Relaxed structures from a DFT study of Al on Si's site at the C core of the basal 90° Shockley partial in SiC (P63mc)

They can include metastable forms and reference structures, such as a clean host or a free molecule. Learned potentials proposed many of the starting structures, and made any amorphous part.

The defect in the dipole's cell (AlC448Si447, charge -1), relaxed in r2SCAN:
896
Lattice="19.5527 -20.1928 -1.5565 17.7566 20.1928 1.5522 0 0 12.3107" pbc="T T T"
C 8.89 -5.506 -0.064
C 17.575 -17.965 -0.014
Si 19.368 -17.343 -0.009
C 19.453 -15.449 -0.01
Si 15.939 -14.795 -0.011
Si 21.246 -14.825 -0.01
C 15.969 -12.905 -0.011
C 21.283 -12.92 -0.012
Si 14.206 -12.275 -0.011
Si 19.514 -12.289 -0.011
Si 24.854 -12.306 -0.02
C 14.204 -10.402 -0.013
C 19.52 -10.395 -0.011
C 24.863 -10.392 -0.014
Si 12.429 -9.79 -0.014
Si 17.743 -9.766 -0.011
Si 23.084 -9.754 -0.011
Si 28.433 -9.76 -0.015
C 12.411 -7.918 -0.02
C 17.72 -7.873 -0.011
C 23.075 -7.842 -0.009
C 28.442 -7.827 -0.008
Si 8.883 -7.353 -0.036
Si 14.171 -7.283 -0.013
Si 19.489 -7.241 -0.01
Si 24.858 -7.197 -0.008
Si 30.235 -7.205 -0.017
C 14.13 -5.407 -0.01
C 19.436 -5.351 -0.008
C 24.829 -5.284 -0.003
C 30.261 -5.286 -0.02
Si 10.645 -4.887 -0.021
Si 5.41 -4.81 -0.021
Si 15.874 -4.748 -0.007
Si 21.201 -4.706 -0.009
Si 32.082 -4.689 -0.011
Si 26.618 -4.617 0.031
C 10.655 -3.059 -0.012
C 5.491 -2.926 -0.019
C 15.775 -2.858 -0.001
C 21.086 -2.81 -0.011
C 32.163 -2.783 -0.016
Si 13.989 -2.254 0.001
Si 3.792 -2.236 0.012
Si 19.265 -2.198 -0.006
Si 24.641 -2.116 0.012
Si 30.375 -2.107 -0.028
C 13.791 -0.369 0.024
C 19.057 -0.313 -0.003
C 36.008 -0.304 -0.006
C 26.563 -2.683 0.092
C 4.053 -0.346 0.072
Si 5.937 0.248 0.128
Si 11.996 0.231 0.066
Si 27.169 0.537 0.371
Si 9.412 0.209 1.182
C 9.027 2.06 1.332
C 8.074 -3.026 1.36
Si 25.078 0.534 1.404
C 20.224 -17.981 1.534
C 22.118 -15.466 1.53
C 16.805 -15.432 1.527
Si 23.925 -14.854 1.524
Si 18.585 -14.809 1.528
C 13.325 -12.883 1.528
C 18.622 -12.912 1.527
C 23.954 -12.935 1.522
Si 16.857 -12.282 1.527
Si 22.181 -12.296 1.526
C 11.549 -10.412 1.526
C 16.859 -10.398 1.527
C 22.19 -10.393 1.527
C 27.54 -10.403 1.523
Si 9.772 -9.807 1.523
Si 15.084 -9.776 1.527
Si 20.409 -9.762 1.528
Si 25.761 -9.753 1.526
C 9.765 -7.944 1.51
C 15.063 -7.894 1.525
C 20.39 -7.861 1.529
C 25.762 -7.828 1.53
Si 11.529 -7.325 1.525
Si 16.824 -7.256 1.528
Si 22.167 -7.225 1.53
Si 27.549 -7.187 1.535
C 6.257 -5.457 1.515
C 11.509 -5.465 1.528
C 16.772 -5.372 1.531
C 22.118 -5.329 1.531
C 27.557 -5.265 1.547
Si 8.03 -4.873 1.456
Si 13.241 -4.786 1.528
Si 18.526 -4.726 1.531
Si 23.892 -4.675 1.534
Si 29.385 -4.655 1.533
C 2.887 -2.874 1.54
C 13.169 -2.898 1.539
C 18.413 -2.833 1.533
C 23.775 -2.781 1.536
C 29.454 -2.758 1.533
Si 6.374 -2.352 1.527
Si 11.397 -2.308 1.523
Si 16.61 -2.216 1.54
Si 21.938 -2.175 1.533
Si 33.117 -2.173 1.527
C 21.693 -0.293 1.53
C 33.359 -0.281 1.501
Si 19.893 0.328 1.54
Si 35.161 0.336 1.524
Si 29.926 0.395 1.524
C 3.333 2.194 1.544
C 14.387 2.178 1.549
C 19.726 2.22 1.541
Si 10.752 2.745 1.498
Si 16.153 2.821 1.545
Si 21.469 2.865 1.54
Si 31.857 2.894 1.544
C 5.249 4.697 1.538
C 10.688 4.659 1.532
C 16.069 4.713 1.542
C 21.397 4.749 1.545
C 31.92 4.78 1.543
Si 7.064 5.317 1.523
Si 12.464 5.312 1.54
Si 17.837 5.355 1.542
Si 28.426 5.458 1.548
C 7.072 7.247 1.519
C 12.445 7.227 1.54
C 17.799 7.251 1.543
C 23.119 7.282 1.547
C 28.426 7.321 1.543
Si 10.655 7.857 1.539
Si 16.012 7.869 1.543
Si 21.342 7.887 1.544
Si 26.651 7.915 1.548
C 10.66 9.779 1.54
C 16.008 9.765 1.544
C 21.329 9.764 1.542
C 26.644 9.775 1.538
Si 14.229 10.402 1.544
Si 19.558 10.396 1.543
Si 24.867 10.383 1.54
C 24.866 12.249 1.535
C 14.252 12.309 1.547
C 19.572 12.286 1.544
Si 16.041 12.929 1.547
Si 21.348 12.899 1.542
C 16.096 14.824 1.549
C 21.39 14.779 1.543
Si 17.893 15.45 1.549
Si 27.661 -2.093 1.608
C 11.161 -0.426 1.584
C 1.339 -0.318 1.55
C 16.394 -0.331 1.557
Si 3.149 0.303 1.57
Si 14.57 0.285 1.581
C 30.082 2.288 1.559
C 24.911 2.386 1.551
Si 5.174 2.787 1.558
Si 26.662 2.991 1.602
C 26.665 4.846 1.574
Si 23.147 5.404 1.551
C 18.004 17.345 1.555
Si 16.257 17.995 1.552
C 28.155 -0.239 1.738
C 6.743 -0.52 1.762
C 8.281 -0.52 2.466
Si 8.808 -2.346 2.903
Al 7.937 2.716 2.946
Si 8.883 -7.339 3.044
C 8.879 -5.481 3.018
Si 10.617 -4.829 3.048
Si 24.682 -2.12 3.044
C 24.41 -0.237 3.001
C 30.819 -0.248 3.015
Si 22.553 0.36 3.049
C 7.956 4.734 3.034
C 17.571 -17.964 3.067
Si 19.364 -17.342 3.071
C 19.451 -15.448 3.068
Si 15.95 -14.782 3.067
Si 21.243 -14.824 3.067
C 15.976 -12.897 3.067
C 21.281 -12.92 3.065
Si 14.209 -12.277 3.068
Si 19.512 -12.289 3.067
Si 24.856 -12.308 3.061
C 14.206 -10.405 3.066
C 19.519 -10.395 3.067
C 24.864 -10.393 3.065
Si 12.432 -9.795 3.064
Si 17.742 -9.767 3.067
Si 23.084 -9.755 3.066
Si 28.433 -9.758 3.065
C 12.418 -7.928 3.059
C 17.719 -7.874 3.067
C 23.075 -7.842 3.068
C 28.442 -7.827 3.075
Si 14.173 -7.283 3.062
Si 19.488 -7.242 3.068
Si 24.859 -7.199 3.069
Si 30.235 -7.205 3.076
C 14.133 -5.408 3.063
C 19.434 -5.352 3.07
C 24.831 -5.287 3.069
C 30.263 -5.287 3.084
Si 5.41 -4.815 3.064
Si 15.873 -4.746 3.07
Si 21.199 -4.708 3.07
Si 32.088 -4.697 3.075
Si 26.621 -4.62 3.076
C 5.495 -2.94 3.072
C 10.576 -2.936 3.054
C 15.771 -2.854 3.077
C 21.08 -2.815 3.07
C 32.182 -2.801 3.079
C 26.571 -2.687 3.079
Si 3.782 -2.249 3.081
Si 13.978 -2.246 3.083
Si 19.262 -2.199 3.073
Si 30.413 -2.111 3.07
C 3.96 -0.362 3.112
C 13.701 -0.367 3.138
C 19.047 -0.315 3.072
C 35.998 -0.303 3.076
Si 5.75 0.249 3.149
Si 0.502 0.321 3.094
Si 17.246 0.311 3.085
Si 32.563 0.361 3.052
C 5.977 2.101 3.076
C 11.663 2.118 3.084
C 17.073 2.204 3.081
C 22.355 2.246 3.081
C 32.708 2.255 3.077
C 27.526 2.377 3.149
Si 2.484 2.828 3.094
Si 13.446 2.78 3.089
Si 18.825 2.843 3.078
Si 24.07 2.929 3.101
Si 34.484 2.87 3.077
Si 29.276 2.999 3.093
C 13.378 4.681 3.08
C 18.742 4.73 3.08
C 24.031 4.8 3.101
C 29.299 4.851 3.083
Si 9.745 5.288 3.067
Si 15.154 5.333 3.082
Si 20.5 5.374 3.082
Si 25.782 5.444 3.107
Si 31.07 5.436 3.082
C 9.768 7.225 3.076
C 15.123 7.239 3.082
C 20.464 7.262 3.082
C 25.77 7.31 3.091
Si 7.978 7.861 3.07
Si 13.332 7.859 3.082
Si 18.683 7.878 3.082
Si 23.994 7.904 3.086
Si 29.31 7.918 3.082
C 13.332 9.768 3.083
C 18.673 9.765 3.082
C 23.983 9.769 3.079
Si 11.553 10.42 3.082
Si 16.898 10.399 3.083
Si 22.211 10.391 3.081
C 11.569 12.346 3.085
C 16.919 12.297 3.085
C 22.217 12.27 3.08
Si 18.7 12.918 3.084
Si 23.991 12.87 3.073
Si 13.367 12.951 3.084
C 18.753 14.807 3.087
C 13.412 14.852 3.086
Si 20.539 15.428 3.084
Si 15.223 15.467 3.087
C 15.328 17.366 3.089
Si 18.911 17.979 3.095
Si 11.815 0.223 3.182
Si 27.875 0.564 3.444
Si 8.349 0.24 4.299
C 8.058 -3.009 4.492
Si 29.969 0.54 4.473
C 20.221 -17.978 4.611
Si 22.03 -17.36 4.614
C 22.117 -15.463 4.606
C 16.803 -15.434 4.607
Si 23.923 -14.852 4.594
Si 18.584 -14.81 4.608
C 13.322 -12.89 4.607
C 18.622 -12.913 4.606
C 23.952 -12.936 4.599
Si 16.857 -12.281 4.607
Si 22.18 -12.296 4.603
C 11.549 -10.411 4.603
C 16.859 -10.398 4.607
C 22.19 -10.393 4.605
C 27.54 -10.403 4.602
Si 9.773 -9.808 4.598
Si 15.084 -9.775 4.605
Si 20.41 -9.761 4.606
Si 25.761 -9.752 4.604
C 9.765 -7.947 4.583
C 15.062 -7.891 4.604
C 20.392 -7.859 4.607
C 25.761 -7.827 4.608
Si 11.528 -7.322 4.588
Si 16.823 -7.256 4.606
Si 22.17 -7.222 4.607
Si 27.544 -7.178 4.614
C 6.258 -5.463 4.596
C 11.507 -5.46 4.58
C 16.771 -5.371 4.608
C 22.125 -5.324 4.608
C 27.534 -5.242 4.626
Si 8.021 -4.865 4.554
Si 13.247 -4.797 4.602
Si 18.525 -4.726 4.609
Si 23.903 -4.668 4.607
Si 29.339 -4.604 4.61
C 2.889 -2.869 4.622
C 13.183 -2.919 4.611
C 18.411 -2.834 4.612
C 23.809 -2.765 4.599
C 29.337 -2.629 4.606
Si 11.414 -2.363 4.625
Si 6.38 -2.291 4.607
Si 16.61 -2.216 4.616
Si 21.949 -2.173 4.602
Si 33.128 -2.174 4.609
C 1.353 -0.319 4.643
C 16.406 -0.331 4.623
C 21.694 -0.293 4.579
C 33.359 -0.282 4.607
Si 14.593 0.287 4.638
Si 19.892 0.328 4.601
Si 35.158 0.337 4.618
Si 25.118 0.387 4.6
C 8.841 2.061 4.56
C 3.345 2.189 4.645
C 14.4 2.18 4.622
C 19.721 2.22 4.616
C 24.958 2.285 4.632
C 30.14 2.39 4.622
Si 10.664 2.673 4.602
Si 5.19 2.773 4.619
Si 16.16 2.824 4.62
Si 21.462 2.865 4.617
Si 31.891 2.936 4.618
C 10.656 4.621 4.61
C 5.256 4.688 4.617
C 16.073 4.714 4.619
C 21.394 4.751 4.621
C 26.662 4.833 4.649
C 31.94 4.809 4.619
Si 7.072 5.304 4.579
Si 12.445 5.292 4.616
Si 17.839 5.356 4.62
Si 23.14 5.416 4.627
Si 28.426 5.447 4.631
C 7.075 7.24 4.614
C 12.438 7.217 4.619
C 17.8 7.251 4.62
C 23.115 7.29 4.624
C 28.426 7.315 4.623
Si 10.653 7.858 4.614
Si 16.013 7.869 4.62
Si 21.339 7.89 4.622
Si 26.651 7.914 4.626
C 10.659 9.779 4.621
C 16.008 9.765 4.621
C 21.328 9.767 4.62
C 26.643 9.773 4.616
Si 14.229 10.404 4.621
Si 19.557 10.397 4.621
Si 24.868 10.385 4.617
C 14.251 12.312 4.623
C 19.571 12.286 4.622
C 24.867 12.254 4.611
Si 16.04 12.93 4.623
Si 21.347 12.899 4.62
C 16.095 14.825 4.626
C 21.389 14.778 4.621
Si 17.892 15.451 4.626
C 18.002 17.348 4.633
Si 16.253 17.995 4.63
Si 27.38 -2.064 4.674
C 6.596 -0.401 4.686
Si 3.175 0.299 4.667
Si 26.668 2.973 4.676
C 11.024 -0.538 4.836
C 26.893 -0.232 4.799
C 9.48 -0.569 5.515
Si 8.975 -2.388 5.968
C 17.574 -17.965 6.143
Si 19.367 -17.342 6.149
C 19.453 -15.448 6.147
Si 15.939 -14.795 6.145
Si 21.245 -14.824 6.145
C 15.969 -12.905 6.144
C 21.282 -12.92 6.144
Si 14.206 -12.275 6.144
Si 19.513 -12.288 6.144
Si 24.854 -12.312 6.136
C 14.204 -10.402 6.143
C 19.52 -10.395 6.144
C 24.865 -10.396 6.142
Si 12.429 -9.79 6.141
Si 17.743 -9.765 6.144
Si 23.085 -9.756 6.144
Si 28.433 -9.759 6.141
C 12.411 -7.918 6.136
C 17.72 -7.873 6.145
C 23.076 -7.843 6.146
C 28.443 -7.828 6.148
Si 8.883 -7.353 6.119
Si 14.17 -7.282 6.143
Si 19.489 -7.241 6.146
Si 24.858 -7.198 6.147
Si 30.235 -7.205 6.139
C 8.89 -5.506 6.091
C 14.13 -5.406 6.145
C 19.436 -5.351 6.147
C 30.261 -5.286 6.135
Si 10.645 -4.888 6.135
Si 5.41 -4.81 6.133
Si 15.873 -4.748 6.148
Si 21.201 -4.706 6.146
Si 32.082 -4.689 6.144
C 10.655 -3.061 6.145
C 5.491 -2.926 6.135
C 21.086 -2.811 6.144
C 32.163 -2.783 6.139
Si 19.265 -2.198 6.149
Si 30.375 -2.107 6.127
C 24.233 -0.261 6.104
C 30.641 -0.216 6.08
Si 22.489 0.35 6.129
Si 32.496 0.371 6.125
C 11.7 2.122 6.145
Si 7.97 2.716 6.08
C 7.959 4.649 6.127
Si 9.758 5.281 6.141
Si 7.976 7.867 6.148
C 24.829 -5.284 6.152
Si 26.618 -4.617 6.187
C 15.774 -2.857 6.155
C 26.563 -2.683 6.247
Si 13.987 -2.253 6.157
Si 3.791 -2.236 6.165
Si 24.641 -2.116 6.167
C 13.786 -0.367 6.181
C 4.052 -0.346 6.226
C 19.057 -0.313 6.152
C 36.008 -0.304 6.151
Si 11.988 0.232 6.225
Si 0.497 0.323 6.169
Si 17.241 0.311 6.165
C 6.098 2.141 6.182
C 17.07 2.204 6.161
C 22.346 2.246 6.151
C 32.696 2.257 6.156
C 27.514 2.354 6.227
Si 13.465 2.793 6.154
Si 18.825 2.841 6.158
Si 24.065 2.934 6.154
Si 29.267 2.947 6.176
Si 34.48 2.867 6.159
C 13.384 4.689 6.155
C 18.742 4.729 6.159
C 24.028 4.802 6.159
C 29.293 4.819 6.169
Si 15.158 5.337 6.156
Si 20.5 5.372 6.16
Si 25.782 5.442 6.181
Si 31.063 5.425 6.16
C 9.759 7.215 6.152
C 15.125 7.24 6.158
C 20.464 7.261 6.161
C 25.769 7.309 6.167
Si 13.333 7.858 6.155
Si 18.683 7.878 6.16
Si 23.994 7.903 6.163
Si 29.31 7.92 6.16
C 13.334 9.766 6.159
C 18.673 9.765 6.16
C 23.984 9.769 6.157
Si 11.555 10.416 6.16
Si 16.898 10.399 6.16
Si 22.211 10.39 6.158
C 11.575 12.335 6.164
C 16.919 12.297 6.162
C 22.217 12.269 6.158
Si 13.369 12.949 6.165
Si 18.7 12.919 6.162
Si 23.991 12.867 6.152
C 13.418 14.849 6.168
C 18.753 14.808 6.164
Si 20.54 15.43 6.164
Si 15.226 15.466 6.166
C 15.334 17.364 6.17
Si 18.913 17.98 6.175
Si 5.935 0.248 6.272
Si 27.169 0.537 6.526
Si 9.404 0.206 7.354
C 8.072 -3.031 7.516
Si 8.03 -4.877 7.611
Si 25.078 0.534 7.559
C 8.969 2.097 7.579
C 20.229 -17.979 7.689
C 22.119 -15.465 7.686
C 16.804 -15.432 7.683
Si 23.923 -14.853 7.678
Si 18.584 -14.808 7.683
C 13.325 -12.883 7.683
C 18.622 -12.912 7.683
C 23.953 -12.938 7.678
Si 16.857 -12.281 7.682
Si 22.18 -12.296 7.682
C 11.549 -10.412 7.681
C 16.859 -10.398 7.682
C 22.191 -10.394 7.683
C 27.541 -10.406 7.679
Si 9.772 -9.808 7.678
Si 15.084 -9.776 7.682
Si 20.409 -9.762 7.684
Si 25.761 -9.755 7.681
C 9.765 -7.945 7.666
C 15.063 -7.894 7.68
C 20.391 -7.861 7.685
C 25.762 -7.83 7.685
Si 11.529 -7.325 7.681
Si 16.824 -7.256 7.684
Si 22.167 -7.226 7.685
Si 27.549 -7.187 7.69
C 6.256 -5.458 7.67
C 11.509 -5.467 7.684
C 16.772 -5.371 7.686
C 22.118 -5.33 7.687
C 27.556 -5.266 7.702
Si 13.241 -4.786 7.684
Si 18.526 -4.726 7.686
Si 23.892 -4.676 7.689
Si 29.384 -4.655 7.688
C 2.889 -2.871 7.697
C 13.168 -2.897 7.695
C 18.413 -2.833 7.689
C 23.775 -2.781 7.691
C 29.454 -2.757 7.689
Si 6.373 -2.356 7.679
Si 11.394 -2.31 7.679
Si 16.61 -2.216 7.695
Si 21.938 -2.175 7.688
Si 33.117 -2.173 7.683
C 11.157 -0.423 7.746
C 1.343 -0.317 7.707
C 16.394 -0.331 7.712
C 21.693 -0.292 7.685
C 33.359 -0.28 7.657
Si 3.154 0.304 7.723
Si 14.57 0.285 7.736
Si 19.894 0.328 7.695
Si 35.161 0.337 7.681
Si 29.925 0.395 7.68
C 3.35 2.195 7.707
C 14.389 2.178 7.705
C 19.727 2.22 7.696
C 30.081 2.288 7.714
C 24.911 2.386 7.707
Si 5.186 2.796 7.696
Si 10.753 2.755 7.669
Si 16.155 2.821 7.7
Si 21.469 2.865 7.694
Si 31.856 2.894 7.699
C 5.249 4.699 7.692
C 10.689 4.661 7.686
C 16.07 4.713 7.697
C 21.397 4.749 7.7
C 26.665 4.846 7.729
C 31.92 4.78 7.699
Si 7.061 5.306 7.661
Si 12.468 5.314 7.694
Si 17.838 5.355 7.698
Si 23.147 5.404 7.706
Si 28.426 5.458 7.703
C 7.077 7.233 7.684
C 12.445 7.227 7.696
C 17.799 7.251 7.698
C 23.119 7.282 7.702
C 28.426 7.321 7.698
Si 10.653 7.853 7.692
Si 16.012 7.869 7.698
Si 21.342 7.887 7.699
Si 26.651 7.915 7.703
C 10.659 9.775 7.698
C 16.008 9.765 7.699
C 21.329 9.764 7.697
C 26.644 9.775 7.693
Si 14.229 10.402 7.699
Si 19.558 10.396 7.698
Si 24.867 10.383 7.695
C 24.866 12.249 7.69
C 14.252 12.309 7.702
C 19.572 12.286 7.7
Si 16.041 12.929 7.702
Si 21.348 12.899 7.697
C 16.096 14.824 7.705
C 21.39 14.779 7.698
Si 17.892 15.45 7.705
C 18.004 17.345 7.711
Si 16.256 17.995 7.708
Si 27.661 -2.092 7.763
Si 26.662 2.991 7.758
C 6.744 -0.524 7.912
C 28.155 -0.239 7.893
C 8.277 -0.53 8.624
Si 8.807 -2.357 9.059
Si 7.947 2.717 9.122
C 17.57 -17.964 9.221
Si 19.364 -17.341 9.224
C 19.451 -15.447 9.223
Si 15.949 -14.782 9.223
Si 21.243 -14.823 9.223
C 15.976 -12.897 9.223
C 21.281 -12.919 9.22
Si 14.208 -12.277 9.224
Si 19.512 -12.288 9.222
Si 24.856 -12.314 9.215
C 14.206 -10.405 9.222
C 19.519 -10.395 9.222
C 24.867 -10.398 9.22
Si 12.432 -9.795 9.219
Si 17.742 -9.767 9.222
Si 23.085 -9.757 9.222
Si 28.433 -9.759 9.22
C 12.418 -7.928 9.214
C 17.719 -7.874 9.223
C 23.076 -7.844 9.224
C 28.443 -7.827 9.229
Si 8.883 -7.34 9.2
Si 14.173 -7.284 9.218
Si 19.488 -7.242 9.223
Si 24.859 -7.199 9.224
Si 30.235 -7.205 9.231
C 8.879 -5.483 9.174
C 14.133 -5.408 9.218
C 19.434 -5.352 9.226
C 24.831 -5.288 9.225
C 30.263 -5.287 9.24
Si 5.41 -4.817 9.22
Si 10.617 -4.831 9.203
Si 15.873 -4.746 9.225
Si 21.199 -4.708 9.225
Si 32.088 -4.697 9.23
Si 26.621 -4.62 9.231
C 5.496 -2.941 9.227
C 10.575 -2.939 9.21
C 15.772 -2.854 9.232
C 21.08 -2.816 9.226
C 32.182 -2.801 9.234
C 26.571 -2.687 9.234
Si 3.787 -2.246 9.236
Si 13.98 -2.247 9.239
Si 19.263 -2.199 9.228
Si 24.682 -2.119 9.2
Si 30.413 -2.111 9.226
C 19.048 -0.315 9.227
C 35.999 -0.302 9.231
C 24.41 -0.237 9.156
C 30.818 -0.248 9.17
Si 0.505 0.322 9.249
Si 17.248 0.311 9.239
Si 22.553 0.36 9.204
Si 32.562 0.361 9.208
C 6.067 2.132 9.223
C 11.668 2.119 9.24
C 17.076 2.204 9.235
C 22.355 2.247 9.236
C 32.707 2.255 9.232
Si 2.489 2.83 9.249
Si 13.455 2.781 9.244
Si 18.827 2.843 9.233
Si 34.482 2.871 9.232
Si 29.276 2.999 9.249
C 7.955 4.643 9.183
C 13.38 4.681 9.236
C 18.743 4.731 9.236
C 29.299 4.851 9.238
Si 9.759 5.276 9.221
Si 15.157 5.334 9.237
Si 20.501 5.374 9.237
Si 31.07 5.436 9.237
C 9.759 7.209 9.231
C 15.123 7.239 9.237
C 20.464 7.262 9.238
C 25.77 7.31 9.246
Si 7.978 7.861 9.226
Si 13.332 7.859 9.237
Si 18.683 7.878 9.237
Si 23.994 7.904 9.241
Si 29.31 7.918 9.237
C 13.333 9.768 9.239
C 18.673 9.765 9.237
C 23.983 9.769 9.235
Si 11.553 10.419 9.237
Si 16.899 10.399 9.238
Si 22.211 10.39 9.236
C 11.569 12.345 9.241
C 16.92 12.297 9.24
C 22.217 12.269 9.235
Si 18.7 12.918 9.239
Si 23.99 12.869 9.228
Si 13.367 12.951 9.24
C 18.754 14.807 9.242
C 13.412 14.852 9.241
Si 20.54 15.429 9.24
Si 15.223 15.467 9.243
C 15.328 17.366 9.245
C 13.704 -0.366 9.293
C 3.973 -0.35 9.266
Si 5.769 0.242 9.302
Si 11.822 0.219 9.34
C 27.526 2.377 9.304
Si 24.07 2.929 9.256
C 24.031 4.8 9.256
Si 25.782 5.444 9.262
Si 18.913 17.98 9.25
Si 27.875 0.564 9.599
Si 8.344 0.214 10.444
C 8.056 -3.012 10.648
Si 29.969 0.54 10.628
C 8.797 2.079 10.644
C 9.766 -7.947 10.739
Si 11.528 -7.323 10.744
C 11.508 -5.46 10.736
Si 8.02 -4.869 10.71
C 21.694 -0.293 10.735
Si 7.068 5.289 10.75
C 20.222 -17.978 10.76
Si 22.031 -17.36 10.765
C 22.117 -15.463 10.759
C 16.803 -15.434 10.762
Si 23.924 -14.853 10.758
Si 18.584 -14.81 10.763
C 13.322 -12.89 10.762
C 18.622 -12.913 10.762
C 23.952 -12.937 10.753
Si 16.857 -12.281 10.762
Si 22.18 -12.297 10.758
C 11.549 -10.412 10.758
C 16.859 -10.398 10.762
C 22.19 -10.393 10.76
C 27.54 -10.403 10.754
Si 9.773 -9.809 10.754
Si 15.084 -9.775 10.76
Si 20.41 -9.761 10.761
Si 25.761 -9.753 10.759
C 15.062 -7.892 10.759
C 20.392 -7.859 10.762
C 25.761 -7.827 10.763
Si 16.823 -7.256 10.761
Si 22.17 -7.223 10.762
Si 27.545 -7.178 10.769
C 6.257 -5.464 10.752
C 16.772 -5.372 10.764
C 22.125 -5.324 10.763
C 27.534 -5.242 10.781
Si 13.248 -4.798 10.757
Si 18.525 -4.726 10.765
Si 23.903 -4.668 10.762
Si 29.339 -4.604 10.765
C 2.891 -2.866 10.777
C 13.184 -2.92 10.766
C 18.412 -2.834 10.767
C 23.809 -2.765 10.754
C 29.337 -2.629 10.761
Si 11.417 -2.365 10.779
Si 6.378 -2.297 10.764
Si 16.611 -2.217 10.771
Si 21.949 -2.173 10.758
Si 33.128 -2.174 10.765
Si 27.38 -2.064 10.829
C 6.596 -0.403 10.845
C 1.359 -0.317 10.797
C 16.409 -0.332 10.777
C 33.359 -0.282 10.762
Si 3.182 0.299 10.824
Si 14.598 0.287 10.793
Si 19.892 0.328 10.756
Si 35.158 0.338 10.773
Si 25.118 0.387 10.755
C 3.365 2.189 10.791
C 14.409 2.18 10.774
C 19.722 2.22 10.771
C 24.958 2.285 10.788
C 30.139 2.391 10.777
Si 10.686 2.679 10.755
Si 5.207 2.781 10.789
Si 16.166 2.825 10.773
Si 21.462 2.865 10.772
Si 31.89 2.936 10.773
Si 26.668 2.973 10.831
C 10.656 4.619 10.767
C 5.256 4.688 10.773
C 16.075 4.715 10.774
C 21.394 4.751 10.776
C 26.662 4.833 10.805
C 31.939 4.809 10.775
Si 12.451 5.293 10.772
Si 17.841 5.357 10.775
Si 23.14 5.416 10.782
Si 28.426 5.447 10.787
C 7.081 7.223 10.76
C 12.436 7.216 10.773
C 17.801 7.252 10.776
C 23.115 7.29 10.779
C 28.426 7.315 10.779
Si 10.651 7.853 10.772
Si 16.014 7.87 10.775
Si 21.339 7.89 10.777
Si 26.651 7.914 10.782
C 10.659 9.775 10.774
C 16.008 9.766 10.776
C 21.328 9.766 10.775
C 26.643 9.773 10.771
Si 14.23 10.404 10.776
Si 19.557 10.397 10.776
Si 24.868 10.385 10.772
C 14.252 12.312 10.778
C 19.572 12.286 10.777
C 24.867 12.253 10.767
Si 16.041 12.931 10.779
Si 21.347 12.898 10.775
C 16.096 14.825 10.781
C 21.389 14.778 10.777
Si 17.893 15.452 10.782
C 18.004 17.349 10.788
Si 16.254 17.995 10.785
C 11.032 -0.538 10.985
C 26.893 -0.232 10.954
C 9.489 -0.568 11.653
Si 8.976 -2.386 12.119
C 30.641 -0.216 12.235
Si 7.974 2.71 12.249
C 24.233 -0.261 12.259
Si 0.498 0.323 12.323
Si 17.242 0.311 12.32
Si 22.489 0.35 12.284
Si 32.496 0.371 12.28
C 6.101 2.141 12.343
C 11.717 2.121 12.286
C 17.071 2.204 12.317
C 22.346 2.246 12.307
C 32.696 2.257 12.311
Si 13.474 2.794 12.303
Si 18.825 2.841 12.314
Si 24.065 2.934 12.31
Si 29.267 2.947 12.331
Si 34.48 2.867 12.314
C 7.96 4.644 12.286
C 13.386 4.689 12.311
C 18.742 4.729 12.315
C 24.028 4.802 12.314
C 29.293 4.819 12.324
Si 9.758 5.278 12.305
Si 15.16 5.338 12.312
Si 20.501 5.372 12.316
Si 25.782 5.442 12.336
Si 31.063 5.425 12.315
C 9.759 7.213 12.309
C 15.126 7.241 12.313
C 20.464 7.261 12.316
C 25.769 7.309 12.322
Si 7.977 7.866 12.303
Si 13.333 7.858 12.312
Si 18.683 7.878 12.315
Si 23.994 7.903 12.318
Si 29.31 7.92 12.315
C 13.335 9.766 12.313
C 18.673 9.765 12.315
C 23.984 9.769 12.312
Si 11.555 10.416 12.314
Si 16.898 10.399 12.316
Si 22.211 10.39 12.314
C 11.575 12.335 12.318
C 16.919 12.298 12.317
C 22.217 12.268 12.313
Si 13.369 12.949 12.319
Si 18.7 12.919 12.317
Si 23.991 12.866 12.308
C 13.418 14.849 12.323
C 18.754 14.809 12.319
Si 20.541 15.431 12.318
Si 15.226 15.466 12.321
C 15.334 17.364 12.325
Si 18.914 17.981 12.33
C 27.514 2.354 12.383
